Relaxed point defects in ZnP2 (P21/c)

Each is one defect in a periodic cell, named by the atoms that it adds and removes. Nearby atoms may have rearranged, and its site needn't be the most stable one. Unless it was free, the lattice is the bulk crystal's, which may come from another functional.

Zn in place of one P atom (P31Zn17, charge -3), relaxed in r2SCAN:
48
Lattice="7.2046 0 7.3545 1.6058 7.2641 -7.3604 -1.6058 7.2641 7.3604" pbc="T T T"
Zn 1.689 5.499 -4.422
P 1.634 9.159 -4.398
P 2.997 7.453 -4.108
P 3.743 7.828 -2.061
Zn 5.702 6.595 -1.629
P 0.823 1.811 -0.817
Zn 0.878 5.503 -0.793
P 0.826 9.086 -0.764
Zn 0.893 12.813 -0.821
P 2.127 3.569 -0.589
P 2.214 7.418 -0.526
P 2.156 10.806 -0.423
P 6.596 7.198 0.497
Zn 2.942 3.235 1.553
Zn 3.092 7.945 1.639
P 2.941 10.383 1.593
Zn 4.953 4.32 2.011
Zn 4.93 11.577 2.003
P 5.06 6.717 2.05
Zn 0.05 5.424 2.945
P 0.052 9.147 2.926
P 1.449 10.821 3.148
P 1.357 7.421 3.246
P 1.375 3.575 3.259
P 5.767 7.165 4.123
P 5.796 3.805 4.174
P 5.73 11.045 4.215
P 7.122 5.499 4.475
Zn 7.078 9.115 4.452
Zn 2.245 2.978 5.339
P 2.152 7.834 5.269
Zn 2.261 10.256 5.332
P 4.255 4.158 5.739
Zn 4.088 6.564 5.708
P 4.247 11.445 5.818
P 0.64 7.431 6.824
P 5.053 3.774 7.78
P 4.95 7.144 7.876
P 5.091 11.085 7.857
P 6.364 5.503 8.137
P 6.401 12.816 8.125
Zn 6.377 1.829 8.157
Zn 6.3 9.076 8.152
Zn 1.607 8.092 9.01
P 3.425 6.662 9.395
P 4.15 7.161 11.442
P 5.488 5.462 11.788
Zn 5.46 9.104 11.808

Zn in place of one P atom (P31Zn17, charge -2, atomic moments summing to 0.4 μB), relaxed in r2SCAN:
48
Lattice="7.2046 0 7.3545 1.6058 7.2641 -7.3604 -1.6058 7.2641 7.3604" pbc="T T T"
Zn 1.698 5.478 -4.431
P 1.619 9.163 -4.406
P 2.975 7.454 -4.112
P 3.751 7.833 -2.071
Zn 5.7 6.598 -1.627
P 0.808 1.801 -0.823
Zn 0.876 5.51 -0.796
P 0.836 9.075 -0.765
Zn 0.91 12.798 -0.805
P 2.1 3.549 -0.614
P 2.228 7.415 -0.532
P 2.159 10.798 -0.426
P 6.587 7.195 0.524
Zn 2.915 3.31 1.537
Zn 3.093 7.952 1.641
P 2.948 10.383 1.587
Zn 4.971 4.289 2.016
Zn 4.92 11.59 2.015
P 5.044 6.708 2.051
P 0.056 9.152 2.928
Zn 0.063 5.429 2.953
P 1.461 10.815 3.143
P 1.367 3.558 3.263
P 1.36 7.424 3.255
P 5.776 7.163 4.1
P 5.8 3.8 4.199
P 5.742 11.045 4.229
P 7.132 5.497 4.462
Zn 7.081 9.113 4.459
Zn 2.25 2.976 5.34
P 2.158 7.844 5.276
Zn 2.26 10.255 5.323
Zn 4.089 6.572 5.706
P 4.254 4.163 5.752
P 4.246 11.447 5.806
P 0.636 7.439 6.824
P 5.052 3.783 7.786
P 5.108 11.081 7.828
P 4.959 7.155 7.885
P 6.369 5.508 8.144
P 6.403 12.818 8.124
Zn 6.363 1.833 8.15
Zn 6.317 9.077 8.153
Zn 1.534 8.02 9.011
P 3.427 6.704 9.405
P 4.163 7.162 11.444
P 5.5 5.467 11.806
Zn 5.466 9.105 11.802

P in place of one Zn atom (P33Zn15, charge +1), loosely relaxed in r2SCAN:
48
Lattice="7.2046 0 7.3545 1.6058 7.2641 -7.3604 -1.6058 7.2641 7.3604" pbc="T T T"
Zn 1.693 5.414 -4.474
P 1.553 9.076 -4.488
P 2.951 7.431 -4.115
P 3.739 7.824 -2.087
Zn 5.743 6.605 -1.673
P 0.859 1.8 -0.787
Zn 0.876 5.492 -0.755
P 0.845 9.039 -0.766
Zn 0.962 12.773 -0.832
P 2.247 7.4 -0.485
P 2.144 3.551 -0.446
P 2.145 10.779 -0.42
P 6.602 7.108 0.498
P 2.864 3.237 1.605
P 2.937 10.391 1.598
Zn 3.163 8.008 1.713
Zn 4.917 4.358 2.005
Zn 4.85 11.615 1.985
P 5.092 6.734 2.052
P -0.146 5.319 2.727
P 0.192 9.031 2.977
P 1.232 3.556 3.117
P 1.455 10.797 3.172
P 1.653 7.43 3.467
P 5.846 7.104 4.097
P 5.764 3.718 4.167
P 5.721 10.954 4.16
P 7.15 5.39 4.451
Zn 7.087 9.069 4.478
Zn 2.218 2.964 5.356
P 2.319 7.999 5.446
Zn 2.319 10.355 5.383
P 4.201 4.15 5.657
Zn 4.16 6.582 5.731
P 4.301 11.469 5.784
P 0.687 7.444 6.852
P 4.872 3.62 7.694
P 5.071 10.994 7.796
P 5.017 7.083 7.935
Zn 6.295 1.755 8.066
P 6.23 5.268 8.098
P 6.402 12.729 8.081
Zn 6.395 9.005 8.21
Zn 1.456 8.033 9.037
P 3.429 6.738 9.42
P 4.281 7.116 11.415
P 5.557 5.328 11.706
Zn 5.576 9.098 11.774

P in place of one Zn atom (P33Zn15, charge +3), relaxed in r2SCAN:
48
Lattice="7.2046 0 7.3545 1.6058 7.2641 -7.3604 -1.6058 7.2641 7.3604" pbc="T T T"
P 1.598 9.146 -4.457
Zn 1.684 5.428 -4.443
P 2.97 7.466 -4.119
P 3.785 7.838 -2.104
Zn 5.724 6.565 -1.653
P 0.856 1.775 -0.769
Zn 0.993 5.462 -0.802
P 0.859 9.025 -0.776
Zn 0.96 12.73 -0.715
P 2.278 7.391 -0.554
P 2.195 3.483 -0.475
P 2.167 10.747 -0.417
P 6.58 7.139 0.521
P 2.938 3.219 1.574
Zn 3.182 7.941 1.563
P 2.955 10.33 1.6
Zn 4.936 4.358 2.026
Zn 4.877 11.596 2.02
P 5.088 6.723 2.093
P 0.007 5.429 2.907
P -0.001 9.115 2.903
P 1.395 3.571 3.145
P 1.341 7.376 3.247
P 1.442 10.728 3.15
P 5.844 7.128 4.128
P 5.757 3.748 4.226
P 5.785 10.97 4.163
P 7.148 5.405 4.478
Zn 7.112 9.078 4.478
P 2.147 7.706 5.307
Zn 2.333 10.149 5.296
Zn 2.322 2.952 5.457
Zn 4.158 6.556 5.734
P 4.294 11.415 5.733
P 4.294 4.172 5.813
P 0.642 7.401 6.881
P 5.044 3.725 7.848
P 5.046 11.022 7.778
P 4.984 7.167 7.947
Zn 6.323 1.765 8.112
P 6.387 5.499 8.123
Zn 6.329 9.08 8.108
P 6.367 12.739 8.116
Zn 1.49 8.031 9.05
P 3.431 6.728 9.444
P 4.26 7.151 11.438
P 5.564 5.421 11.828
Zn 5.502 9.132 11.838

P in place of one Zn atom (P33Zn15, charge -1), loosely relaxed in r2SCAN:
48
Lattice="7.2046 0 7.3545 1.6058 7.2641 -7.3604 -1.6058 7.2641 7.3604" pbc="T T T"
P 1.741 9.042 -4.479
Zn 1.753 5.465 -4.44
P 3.133 7.386 -4.063
P 3.711 7.732 -1.996
Zn 5.731 6.559 -1.663
P 0.746 1.902 -0.903
Zn 0.804 5.543 -0.824
P 0.858 9.049 -0.757
Zn 0.962 12.753 -0.697
P 2.093 3.586 -0.634
P 2.202 7.38 -0.412
P 2.212 10.769 -0.404
P 6.585 7.134 0.522
P 2.85 3.155 1.397
P 2.989 10.349 1.621
Zn 3.103 7.971 1.675
Zn 4.868 4.339 1.96
P 5.046 6.741 2.066
Zn 4.978 11.517 2.073
Zn 0.135 5.385 2.914
P 0.068 9.106 2.866
P 1.456 10.77 3.133
P 1.469 3.461 3.179
P 1.394 7.394 3.194
P 5.812 7.132 4.108
P 5.706 3.757 4.151
P 5.855 10.975 4.251
P 7.121 5.416 4.391
Zn 7.209 9.059 4.43
P 2.151 7.841 5.228
Zn 2.329 10.212 5.286
Zn 2.315 2.85 5.373
P 4.236 4.15 5.765
Zn 4.088 6.583 5.769
P 4.302 11.405 5.767
P 0.578 7.574 6.744
P 5.055 3.732 7.781
P 5.047 11.022 7.814
P 4.936 7.09 7.974
Zn 6.337 1.778 8.127
P 6.363 5.454 8.14
Zn 6.289 9.023 8.109
P 6.374 12.749 8.154
P 1.488 8.242 8.588
P 3.481 6.583 9.549
P 4.296 7.044 11.478
Zn 5.452 9.1 11.678
P 5.666 5.36 11.879

P in place of one Zn atom (P33Zn15, charge -3), loosely relaxed in r2SCAN:
48
Lattice="7.2046 0 7.3545 1.6058 7.2641 -7.3604 -1.6058 7.2641 7.3604" pbc="T T T"
Zn 1.64 5.481 -4.514
P 1.701 9.223 -4.446
P 2.938 7.45 -4.144
P 3.693 7.812 -2.071
Zn 5.669 6.593 -1.66
Zn 0.873 12.721 -0.971
P 0.778 1.753 -0.81
Zn 0.742 5.473 -0.75
P 0.784 9.003 -0.766
P 2.078 3.502 -0.589
P 2.184 7.343 -0.514
P 2.104 10.729 -0.415
P 6.53 7.196 0.524
P 3.063 2.999 1.331
P 2.889 10.363 1.601
Zn 2.945 7.919 1.707
Zn 4.882 4.339 2.016
Zn 4.875 11.573 2.011
P 4.994 6.74 2.062
P 0.004 9.208 2.909
P 1.861 3.313 3.087
P 1.395 10.874 3.128
P 1.206 7.291 3.24
P 1.967 5.116 4.066
P 5.804 7.153 4.083
P 5.698 3.756 4.194
P 5.693 11.043 4.2
P 7.103 5.416 4.417
Zn 7.105 9.164 4.432
P 2.101 7.889 5.207
Zn 2.226 10.258 5.269
Zn 2.324 2.931 5.494
Zn 4.054 6.589 5.696
P 4.253 4.191 5.843
P 4.181 11.457 5.767
P 0.604 7.378 6.737
P 5.029 11.077 7.781
P 5.098 3.827 7.885
P 4.954 7.126 7.892
P 6.356 12.809 8.044
Zn 6.304 1.845 8.179
Zn 6.251 9.084 8.161
P 6.404 5.539 8.328
Zn 1.459 7.892 8.895
P 3.399 6.716 9.417
P 4.183 7.09 11.456
P 5.553 5.374 11.611
Zn 5.442 9.101 11.766

P in place of one Zn atom (P33Zn15, charge +2, atomic moments summing to 0.5 μB), relaxed in r2SCAN:
48
Lattice="7.2046 0 7.3545 1.6058 7.2641 -7.3604 -1.6058 7.2641 7.3604" pbc="T T T"
Zn 1.692 5.43 -4.458
P 1.57 9.089 -4.468
P 2.961 7.438 -4.105
P 3.768 7.831 -2.088
Zn 5.745 6.586 -1.665
P 0.856 1.788 -0.777
Zn 0.935 5.481 -0.772
P 0.853 9.037 -0.764
Zn 0.962 12.756 -0.781
P 2.163 3.518 -0.45
P 2.263 7.4 -0.513
P 2.16 10.767 -0.418
P 6.594 7.118 0.507
P 2.899 3.222 1.595
Zn 3.196 7.995 1.624
P 2.949 10.379 1.6
Zn 4.926 4.355 2.014
Zn 4.872 11.604 2.01
P 5.097 6.727 2.073
P -0.086 5.329 2.821
P 0.117 9.102 2.944
P 1.295 3.543 3.127
P 1.463 10.797 3.171
P 1.568 7.497 3.359
P 5.847 7.105 4.118
P 5.764 3.728 4.194
P 5.743 10.947 4.174
P 7.156 5.391 4.466
Zn 7.097 9.061 4.486
Zn 2.269 2.96 5.398
P 2.254 7.88 5.396
Zn 2.324 10.271 5.359
P 4.251 4.156 5.736
Zn 4.166 6.567 5.744
P 4.297 11.441 5.771
P 0.663 7.427 6.872
P 4.96 3.663 7.773
P 5.067 11.004 7.794
P 5.012 7.113 7.954
Zn 6.31 1.75 8.092
P 6.314 5.362 8.121
P 6.392 12.734 8.101
Zn 6.365 9.034 8.171
Zn 1.469 8.025 9.055
P 3.433 6.728 9.437
P 4.287 7.125 11.426
P 5.558 5.348 11.766
Zn 5.549 9.112 11.799
